Relaxed structures from a DFT study of N on O's site in amorphous In-Ga oxide (In:Ga = 3:1)

They can include metastable forms and reference structures, such as a clean host or a free molecule. Learned potentials proposed many of the starting structures, and made any amorphous part.

A periodic cell (Ga18In54NO107, charge -1), relaxed in HSE06:
180
Lattice="13.3577 0 0 0 13.3577 0 0 0 13.3577" pbc="T T T"
In 4.195 0.627 0.04
Ga 11.684 10.419 0.033
O 2.218 13.304 0.004
O 8.826 2.314 0.19
In 13.181 4.585 0.229
In 8.238 6.725 0.156
In 1.072 8.916 0.196
O 0.144 10.716 0.208
O 11.8 8.598 0.456
O 8.293 8.732 0.523
O 11.584 5.965 0.575
O 2.801 10.175 0.705
Ga 11.391 0.006 0.79
O 6.332 6.137 0.801
O 10.681 11.621 0.949
O 3.535 2.477 1.083
O 11.722 3.217 1.095
O 13.181 0.14 1.228
In 10.065 4.457 1.178
Ga 4.347 9.254 1.251
In 1.349 1.677 1.437
In 1.361 11.94 1.409
In 6.541 11.94 1.485
O 6.496 3.037 1.579
O 1.281 4.521 1.694
O 1.103 7.631 1.734
O 4.87 13.103 1.739
In 2.645 6.103 1.851
In 8.201 1.954 2.147
O 9.367 6.281 2.061
O 4.076 7.677 2.151
O 5.5 10.282 2.172
O 10.437 0.613 2.28
Ga 4.822 3.137 2.301
In 11.411 7.201 2.264
Ga 8.365 9.098 2.263
O 7.763 13.355 2.446
O 8.044 10.818 2.719
O 4.281 4.838 2.788
In 5.753 6.515 2.829
O 2.22 0.284 2.858
In 9.728 12.075 2.903
In 11.457 2.294 2.951
O 9.479 3.392 2.962
O 0.861 10.726 3.144
O 0.182 2.296 3.192
O 9.854 8.534 3.223
O 7.105 8.227 3.371
O 12.07 5.384 3.461
In 1.075 8.615 3.501
In 4.216 0.214 3.631
In 0.558 4.344 3.673
O 11.21 10.96 3.771
O 4.931 2.158 3.886
O 1.863 6.016 3.964
O 12.467 8.057 3.963
O 7.187 5.53 4.078
In 8.708 6.894 4.13
In 6.289 10.215 4.118
Ga 7.342 0.032 4.306
Ga 12.915 11.355 4.298
O 5.817 12.401 4.403
O 7.58 1.847 4.479
In 1.316 1.04 4.64
O 12.982 13.132 4.57
O 2.07 3.191 4.839
In 3.402 4.892 4.813
O 4.355 9.966 4.834
O 8.85 12.543 4.816
O 10.866 2.208 4.921
O 4.747 6.614 4.905
In 10.912 9.264 4.977
In 9.124 3.322 5.149
In 12.269 6.311 5.333
O 1.942 8.695 5.267
Ga 6.097 2.635 5.475
O 10.371 7.199 5.54
O 3.11 13.327 5.52
In 3.861 8.187 5.837
O 7.494 10.194 5.816
O 12.729 10.296 5.867
In 11.798 0.73 5.984
O 4.883 4.005 5.964
O 13.099 4.531 6.066
In 6.326 5.666 6.078
In 3.789 11.372 6.131
O 7.44 3.815 6.25
O 7.798 7.178 6.384
Ga 8.85 11.532 6.351
O 0.471 1.435 6.539
O 10.15 4.663 6.499
O 10.022 10.113 6.65
O 5.732 1.273 6.686
In 1.404 3.304 6.878
In 0.858 9.267 6.936
O 10.564 12.703 6.873
Ga 7.176 8.858 7.033
O 2.502 5.13 7.07
O 13.296 7.278 7.063
O 5.349 8.805 7.213
O 2.2 10.79 7.341
In 9.464 6.384 7.419
In 3.8 0.752 7.462
In 11.728 3.849 7.564
O 4.923 12.258 7.559
O 11.276 1.857 7.706
Ga 1.558 6.517 7.738
O 2.717 7.933 7.704
O 7.988 12.427 7.747
In 11.541 11.072 7.796
O 3.098 2.584 7.925
O 5.275 6.087 7.911
Ga 6.805 0.478 7.973
In 4.337 4.256 8.066
O 13.226 12.423 8.057
O 8.205 1.703 8.228
In 9.748 0.39 8.563
O 0.171 3.186 8.623
O 10.326 7.7 8.714
O 7.857 8.96 8.709
O 12.869 9.642 8.718
Ga 1.464 11.79 8.686
In 13.065 1.061 8.758
In 4.551 7.865 8.92
O 2.724 13.098 9.034
O 5.811 3.349 9.148
O 11.782 5.266 9.2
In 12.308 7.464 9.17
In 7.932 3.454 9.305
O 8.741 5.424 9.307
O 10.032 11.441 9.377
O 0.91 6.475 9.47
In 4.906 11.653 9.519
O 5.89 0.342 9.63
Ga 8.478 10.481 9.613
O 11.406 0.292 9.769
O 4.265 9.718 9.855
In 0.268 4.515 10.198
In 8.816 7.56 10.248
O 6.842 11.122 10.295
O 9.887 2.888 10.434
O 1.193 11.213 10.448
O 0.612 1.058 10.637
Ga 13.038 10.163 10.595
O 4.149 6.827 10.657
In 5.426 2.169 10.798
In 10.406 4.793 10.843
O 2.185 4.5 10.906
O 8.948 0.063 10.979
O 12.551 8.443 11.056
O 8.84 9.458 11.133
Ga 10.743 12.589 11.084
O 7.493 2.597 11.182
In 2.276 13.34 11.156
In 2.17 6.586 11.364
O 3.978 12.04 11.45
O 10.38 6.732 11.538
In 7.029 12.856 11.46
O 3.535 1.74 11.595
O 11.676 11.04 11.599
O 12.261 3.876 11.659
O 7.17 7.264 11.669
Ga 9.399 1.726 11.845
O 1.996 8.622 11.787
In 3.515 10.013 11.772
In 12.698 1.824 12.055
O 5.228 4.083 12.171
O 0.239 6.279 12.314
In 7.09 9.494 12.264
N 11.03 0.673 12.45
In 5.235 6.309 12.352
O 6.025 0.913 12.544
Ga 11.939 7.254 12.451
In 3.065 3.632 12.578
O 8.813 4.855 12.875
O 5.075 9.001 12.868
In 7.101 3.541 13.006
O 7.132 11.454 12.996
O 0.976 2.75 13.066
O 3.232 5.8 13.175

A periodic cell (Ga18In54O108), relaxed in r2SCAN:
180
Lattice="13.3577 0 0 0 13.3577 0 0 0 13.3577" pbc="T T T"
In 4.227 0.615 0.029
O 8.843 2.368 0.034
Ga 11.697 10.396 0.038
O 2.204 13.321 0.067
In 13.145 4.49 0.185
In 1.009 8.906 0.236
O 0.152 10.752 0.239
O 11.887 8.563 0.427
O 11.598 5.935 0.522
O 8.321 8.777 0.452
O 6.471 5.979 0.683
O 2.806 10.111 0.738
Ga 11.507 13.219 0.946
O 10.678 11.542 1.015
O 3.524 2.462 1.081
O 11.693 3.148 1.054
In 10.05 4.43 1.079
Ga 4.366 9.173 1.25
O 13.227 0.076 1.434
In 1.348 1.676 1.427
In 1.424 11.915 1.482
In 6.524 11.923 1.543
O 6.515 2.993 1.561
O 1.284 4.457 1.652
O 1.086 7.559 1.733
In 2.664 6.054 1.831
O 4.864 13.104 1.76
In 8.261 1.88 1.971
O 9.369 6.277 1.972
O 4.168 7.569 2.11
In 11.437 7.172 2.232
Ga 8.385 9.06 2.21
O 5.504 10.224 2.162
O 10.399 0.607 2.253
Ga 4.842 3.046 2.311
O 7.75 13.356 2.519
O 8.031 10.768 2.744
O 4.355 4.785 2.761
In 5.857 6.381 2.781
O 2.227 0.263 2.899
O 9.436 3.369 2.861
In 11.429 2.318 2.956
In 9.671 12.076 2.964
O 0.161 2.29 3.208
O 9.882 8.53 3.183
O 0.859 10.695 3.183
O 7.133 8.103 3.296
O 12.052 5.364 3.427
In 1.082 8.572 3.5
In 4.202 0.183 3.679
In 0.564 4.331 3.664
O 11.182 11 3.837
O 4.918 2.129 3.928
O 1.917 5.981 3.932
O 12.466 8.047 3.96
In 8.756 6.873 4.104
In 6.303 10.166 4.101
O 7.38 5.33 4.199
Ga 12.918 11.362 4.32
Ga 7.311 0.109 4.379
O 5.83 12.382 4.435
O 7.547 1.931 4.578
O 12.94 13.142 4.595
In 1.303 1.021 4.662
O 2.088 3.162 4.836
In 3.457 4.836 4.782
O 4.357 9.944 4.803
O 10.777 2.265 4.914
O 4.85 6.563 4.866
O 8.817 12.597 4.902
In 10.916 9.268 4.987
In 9.02 3.474 5.054
In 12.238 6.296 5.319
O 1.966 8.643 5.259
O 10.364 7.242 5.542
Ga 6.093 2.602 5.603
O 3.111 13.289 5.582
O 7.561 10.148 5.743
In 3.894 8.13 5.796
O 12.745 10.314 5.898
In 11.701 0.763 5.953
O 4.921 3.991 6.006
O 13.091 4.516 6.027
In 6.359 5.652 6.157
In 3.904 11.337 6.183
O 10.171 4.727 6.407
O 7.778 7.212 6.374
Ga 8.86 11.514 6.392
O 0.428 1.434 6.562
O 7.485 3.799 6.584
O 5.757 1.179 6.715
O 10.054 10.124 6.7
In 1.37 3.319 6.865
In 0.907 9.277 6.931
O 2.499 5.147 7.009
O 13.282 7.288 7.027
Ga 7.16 8.889 7.013
O 10.518 12.749 6.968
O 5.322 8.884 7.195
In 9.461 6.425 7.409
O 2.238 10.818 7.353
In 3.8 0.761 7.486
In 11.693 3.886 7.56
O 5.028 12.263 7.621
O 11.28 1.873 7.721
Ga 1.547 6.524 7.7
O 2.708 7.947 7.681
In 11.577 11.095 7.807
O 3.035 2.578 7.933
O 5.222 6.136 7.912
O 7.905 12.071 7.915
Ga 6.747 0.218 8.015
In 4.226 4.316 8.106
O 13.233 12.429 8.179
O 8.121 1.482 8.254
O 0.133 3.26 8.627
In 9.863 0.539 8.696
In 13.124 1.11 8.724
O 10.337 7.794 8.664
O 7.839 9.08 8.677
O 12.922 9.665 8.736
Ga 1.496 11.765 8.736
In 7.801 3.485 8.901
In 4.526 7.936 8.915
O 5.704 3.288 9.039
In 12.317 7.49 9.118
O 2.832 13.015 9.108
O 11.701 5.323 9.195
O 8.678 5.459 9.206
O 0.903 6.488 9.426
O 10.079 11.66 9.449
Ga 8.382 10.715 9.478
In 4.792 11.714 9.618
O 5.88 0.326 9.716
O 4.153 9.762 9.881
O 11.489 0.552 10.044
O 9.788 2.891 10.166
In 8.839 7.771 10.176
In 0.17 4.573 10.256
O 6.742 11.125 10.384
O 1.243 11.198 10.515
O 0.695 1.094 10.589
O 4.123 6.854 10.623
Ga 13.079 10.134 10.627
In 5.396 2.226 10.786
O 2.16 4.479 10.85
In 10.213 4.83 10.759
O 12.524 8.417 11.04
O 8.865 9.68 11.032
O 8.97 0.161 11.108
O 7.405 2.875 11.072
Ga 10.742 12.559 11.095
In 2.253 13.313 11.235
In 2.148 6.577 11.319
In 7.005 12.87 11.524
O 3.529 1.718 11.609
Ga 8.976 1.978 11.579
O 12.071 3.797 11.613
O 10.26 6.807 11.566
O 7.186 7.384 11.584
O 11.702 11.022 11.609
O 3.984 12.05 11.623
O 1.907 8.605 11.799
In 3.45 9.998 11.831
In 12.589 1.777 11.866
O 5.135 4.131 12.115
O 0.149 6.114 12.123
In 7.094 9.572 12.18
In 5.21 6.448 12.35
Ga 11.916 7.205 12.394
O 11.252 0.392 12.59
O 6.085 1.026 12.563
In 3.022 3.629 12.553
O 8.851 4.854 12.72
O 5.066 8.897 12.85
O 0.895 2.683 13
In 6.993 3.756 13.03
O 3.201 5.839 13.143
O 7.154 11.481 13.055
In 8.376 6.783 13.332
